Relaxed point defects in C (R-3m)

Each is one defect in a periodic cell, named by the atoms that it adds and removes. Nearby atoms may have rearranged, and its site needn't be the most stable one. Unless it was free, the lattice is the bulk crystal's, which may come from another functional.

Al in place of one C atom (AlC59, charge -1), loosely relaxed in r2SCAN+rVV10:
60
Lattice="-4.5752 -7.9244 0 -9.1504 0 0 -4.5752 -2.6415 -8.1698" pbc="T T T"
C -9.887 -6.478 -7.242
C -8.436 -6.489 -7.231
C -10.588 -5.262 -7.229
C -7.741 -5.273 -7.222
C -9.87 -4.009 -7.229
C -8.473 -4.023 -7.217
C -7.982 -7.585 -6.45
C -10.346 -7.565 -6.44
C -11.753 -5.116 -6.433
C -6.593 -5.134 -6.403
C -10.586 -3.067 -6.436
C -7.777 -3.1 -6.396
C -9.166 -8.286 -5.939
C -6.606 -3.765 -5.859
C -11.764 -3.748 -5.903
C -11.494 -7.415 -5.685
C -6.837 -7.44 -5.671
C -12.196 -6.188 -5.675
C -6.132 -6.226 -5.667
C -8.478 -2.164 -5.651
C -9.883 -2.144 -5.665
C -9.169 -8.863 -4.721
C -12.211 -3.505 -4.65
C -6.127 -3.524 -4.607
C -11.701 -8.158 -4.408
C -6.641 -8.169 -4.368
C -12.929 -6.014 -4.389
C -5.392 -6.018 -4.39
C -10.412 -1.608 -4.365
C -7.928 -1.624 -4.373
C -10.409 -8.909 -3.879
C -5.348 -4.551 -3.943
C -12.935 -4.52 -3.85
C -7.936 -8.945 -3.848
C -11.691 -2.383 -3.801
C -6.641 -2.342 -3.781
C -12.255 -7.051 -3.545
C -6.057 -7.075 -3.478
C -9.164 -1.697 -3.524
C -9.885 -8.37 -2.599
C -8.484 -8.397 -2.577
C -11.508 -3.113 -2.49
C -12.433 -4.266 -2.361
C -6.72 -2.857 -2.357
C -9.15 -2.38 -2.371
C -11.787 -6.776 -2.306
C -6.517 -6.866 -2.196
Al -5.318 -4.179 -1.988
C -10.592 -7.486 -1.81
C -7.78 -7.522 -1.782
C -10.319 -3.053 -1.832
C -7.944 -2.997 -1.794
C -11.768 -5.429 -1.749
C -6.402 -5.647 -1.409
C -9.877 -6.575 -1.009
C -8.491 -6.59 -0.997
C -10.596 -5.32 -0.996
C -9.82 -4.134 -1.002
C -7.683 -5.384 -0.888
C -8.403 -4.125 -0.941

Al in place of one C atom (AlC59, charge +1, atomic moments summing to 1.2 μB), loosely relaxed in r2SCAN+rVV10:
60
Lattice="-4.5752 -7.9244 0 -9.1504 0 0 -4.5752 -2.6415 -8.1698" pbc="T T T"
C -9.898 -6.486 -7.265
C -8.444 -6.489 -7.241
C -10.595 -5.262 -7.237
C -7.751 -5.275 -7.236
C -9.875 -4.012 -7.236
C -8.478 -4.022 -7.233
C -10.354 -7.576 -6.456
C -7.989 -7.586 -6.447
C -11.766 -5.121 -6.438
C -6.604 -5.136 -6.406
C -10.584 -3.072 -6.425
C -7.78 -3.106 -6.403
C -9.17 -8.286 -5.946
C -11.771 -3.757 -5.906
C -6.637 -3.795 -5.837
C -11.495 -7.426 -5.691
C -6.841 -7.446 -5.672
C -12.198 -6.193 -5.678
C -6.144 -6.228 -5.665
C -9.884 -2.152 -5.659
C -8.47 -2.178 -5.642
C -9.166 -8.852 -4.716
C -12.226 -3.494 -4.659
C -6.138 -3.537 -4.583
C -11.697 -8.158 -4.406
C -6.641 -8.171 -4.372
C -12.923 -6.016 -4.386
C -5.403 -6.03 -4.393
C -10.419 -1.619 -4.366
C -7.928 -1.63 -4.363
C -5.349 -4.566 -3.96
C -10.404 -8.902 -3.879
C -7.933 -8.929 -3.842
C -12.935 -4.524 -3.841
C -11.703 -2.377 -3.804
C -6.633 -2.338 -3.779
C -12.237 -7.044 -3.552
C -6.077 -7.069 -3.486
C -9.169 -1.712 -3.526
C -9.889 -8.365 -2.589
C -8.485 -8.393 -2.566
C -11.506 -3.11 -2.499
C -12.349 -4.297 -2.41
C -6.71 -2.841 -2.36
C -11.787 -6.79 -2.298
C -9.145 -2.363 -2.347
C -6.525 -6.857 -2.198
Al -5.297 -4.143 -1.928
C -10.596 -7.486 -1.788
C -7.778 -7.518 -1.775
C -11.753 -5.436 -1.755
C -10.314 -3.039 -1.82
C -7.937 -2.975 -1.775
C -6.396 -5.627 -1.457
C -9.874 -6.573 -0.981
C -8.484 -6.582 -0.982
C -10.578 -5.316 -0.977
C -9.824 -4.127 -1.016
C -8.385 -4.119 -0.962
C -7.686 -5.371 -0.906

Al in place of one C atom (AlC59, atomic moments summing to 0.6 μB), loosely relaxed in r2SCAN+rVV10:
60
Lattice="-4.5752 -7.9244 0 -9.1504 0 0 -4.5752 -2.6415 -8.1698" pbc="T T T"
C -9.889 -6.482 -7.253
C -8.435 -6.491 -7.235
C -10.586 -5.264 -7.233
C -7.745 -5.275 -7.221
C -9.872 -4.011 -7.233
C -8.474 -4.024 -7.22
C -7.982 -7.589 -6.453
C -10.348 -7.571 -6.448
C -11.756 -5.118 -6.435
C -6.595 -5.134 -6.398
C -10.589 -3.069 -6.437
C -7.778 -3.101 -6.397
C -9.166 -8.285 -5.941
C -11.769 -3.752 -5.907
C -6.609 -3.772 -5.853
C -11.496 -7.42 -5.692
C -6.838 -7.442 -5.673
C -12.198 -6.191 -5.68
C -6.137 -6.226 -5.663
C -9.887 -2.15 -5.665
C -8.477 -2.168 -5.651
C -9.169 -8.854 -4.717
C -12.219 -3.503 -4.654
C -6.133 -3.524 -4.6
C -11.698 -8.156 -4.411
C -6.642 -8.17 -4.371
C -12.924 -6.014 -4.387
C -5.406 -6.02 -4.381
C -10.415 -1.612 -4.367
C -7.928 -1.625 -4.372
C -10.407 -8.902 -3.878
C -5.354 -4.552 -3.928
C -7.935 -8.938 -3.846
C -12.932 -4.524 -3.85
C -11.698 -2.38 -3.804
C -6.637 -2.34 -3.782
C -12.239 -7.043 -3.551
C -6.069 -7.072 -3.483
C -9.165 -1.701 -3.525
C -9.886 -8.367 -2.592
C -8.481 -8.394 -2.57
C -11.507 -3.107 -2.494
C -12.394 -4.283 -2.386
C -6.712 -2.849 -2.358
C -9.146 -2.37 -2.363
C -11.789 -6.785 -2.3
C -6.518 -6.87 -2.193
Al -5.311 -4.165 -1.958
C -10.595 -7.49 -1.798
C -7.778 -7.525 -1.77
C -11.762 -5.433 -1.76
C -10.318 -3.045 -1.829
C -7.936 -2.987 -1.79
C -6.403 -5.644 -1.433
C -9.879 -6.576 -0.994
C -8.49 -6.59 -0.984
C -10.587 -5.319 -0.987
C -9.826 -4.132 -1.014
C -8.394 -4.124 -0.956
C -7.697 -5.378 -0.9

Al in place of one C atom (AlC59, charge +3, atomic moments summing to 1.2 μB), loosely relaxed in r2SCAN+rVV10:
60
Lattice="-4.5752 -7.9244 0 -9.1504 0 0 -4.5752 -2.6415 -8.1698" pbc="T T T"
C -9.92 -6.498 -7.311
C -8.458 -6.491 -7.26
C -7.77 -5.277 -7.258
C -8.494 -4.024 -7.25
C -10.607 -5.261 -7.241
C -9.893 -4.013 -7.245
C -10.367 -7.59 -6.474
C -8.002 -7.592 -6.464
C -11.775 -5.122 -6.428
C -6.618 -5.142 -6.425
C -10.596 -3.081 -6.413
C -7.785 -3.109 -6.421
C -9.18 -8.284 -5.959
C -11.779 -3.767 -5.886
C -6.662 -3.819 -5.847
C -6.845 -7.457 -5.695
C -11.5 -7.433 -5.688
C -12.198 -6.195 -5.665
C -6.143 -6.237 -5.701
C -9.889 -2.164 -5.655
C -8.468 -2.188 -5.647
C -9.165 -8.843 -4.712
C -6.151 -3.551 -4.588
C -12.241 -3.496 -4.636
C -11.691 -8.161 -4.398
C -6.639 -8.171 -4.389
C -12.913 -6.017 -4.369
C -5.411 -6.032 -4.425
C -10.415 -1.628 -4.363
C -7.92 -1.641 -4.366
C -5.352 -4.577 -4.011
C -10.396 -8.902 -3.873
C -7.927 -8.925 -3.843
C -12.957 -4.529 -3.799
C -11.703 -2.374 -3.793
C -6.614 -2.35 -3.79
C -6.088 -7.056 -3.525
C -12.239 -7.05 -3.537
C -9.158 -1.724 -3.532
C -9.883 -8.365 -2.576
C -8.465 -8.384 -2.567
C -11.505 -3.103 -2.486
C -12.376 -4.288 -2.369
C -6.682 -2.868 -2.376
C -11.785 -6.791 -2.28
C -9.138 -2.363 -2.33
C -6.512 -6.835 -2.231
C -10.586 -7.482 -1.777
C -7.755 -7.506 -1.786
C -10.312 -3.029 -1.798
C -7.936 -2.994 -1.796
C -11.753 -5.437 -1.745
Al -5.222 -4.057 -1.649
C -6.385 -5.593 -1.527
C -9.859 -6.561 -0.981
C -8.461 -6.569 -0.991
C -10.57 -5.313 -0.965
C -9.825 -4.12 -0.999
C -8.384 -4.115 -0.968
C -7.687 -5.358 -0.939

Al in place of one C atom (AlC59, charge +2, atomic moments summing to 0.6 μB), loosely relaxed in r2SCAN+rVV10:
60
Lattice="-4.5752 -7.9244 0 -9.1504 0 0 -4.5752 -2.6415 -8.1698" pbc="T T T"
C -9.904 -6.491 -7.281
C -8.448 -6.492 -7.252
C -10.599 -5.265 -7.243
C -7.76 -5.276 -7.238
C -9.884 -4.015 -7.241
C -8.486 -4.025 -7.237
C -10.36 -7.581 -6.466
C -7.995 -7.592 -6.456
C -11.772 -5.123 -6.438
C -6.613 -5.138 -6.4
C -10.595 -3.077 -6.426
C -7.784 -3.111 -6.403
C -9.174 -8.284 -5.952
C -11.781 -3.763 -5.906
C -6.644 -3.805 -5.832
C -6.843 -7.45 -5.68
C -11.499 -7.429 -5.693
C -12.204 -6.195 -5.678
C -6.149 -6.233 -5.668
C -9.892 -2.162 -5.66
C -8.472 -2.184 -5.643
C -9.166 -8.846 -4.713
C -12.239 -3.501 -4.655
C -6.143 -3.544 -4.575
C -11.695 -8.154 -4.404
C -6.641 -8.174 -4.38
C -12.914 -6.01 -4.378
C -5.429 -6.027 -4.386
C -10.422 -1.628 -4.368
C -7.925 -1.63 -4.365
C -10.401 -8.896 -3.877
C -5.367 -4.572 -3.926
C -7.93 -8.93 -3.843
C -12.933 -4.53 -3.826
C -11.708 -2.38 -3.803
C -6.627 -2.337 -3.781
C -6.089 -7.068 -3.498
C -12.233 -7.039 -3.548
C -9.167 -1.717 -3.532
C -9.884 -8.363 -2.584
C -8.475 -8.394 -2.564
C -11.504 -3.108 -2.497
C -12.34 -4.299 -2.407
C -6.696 -2.834 -2.36
C -11.783 -6.789 -2.29
C -9.144 -2.359 -2.344
C -6.509 -6.867 -2.201
Al -5.267 -4.112 -1.858
C -10.589 -7.483 -1.783
C -7.763 -7.522 -1.773
C -11.748 -5.435 -1.754
C -10.31 -3.033 -1.813
C -7.931 -2.966 -1.78
C -6.389 -5.614 -1.499
C -9.864 -6.569 -0.98
C -8.47 -6.576 -0.99
C -10.567 -5.313 -0.972
C -9.822 -4.121 -1.013
C -8.376 -4.11 -0.972
C -7.686 -5.361 -0.938
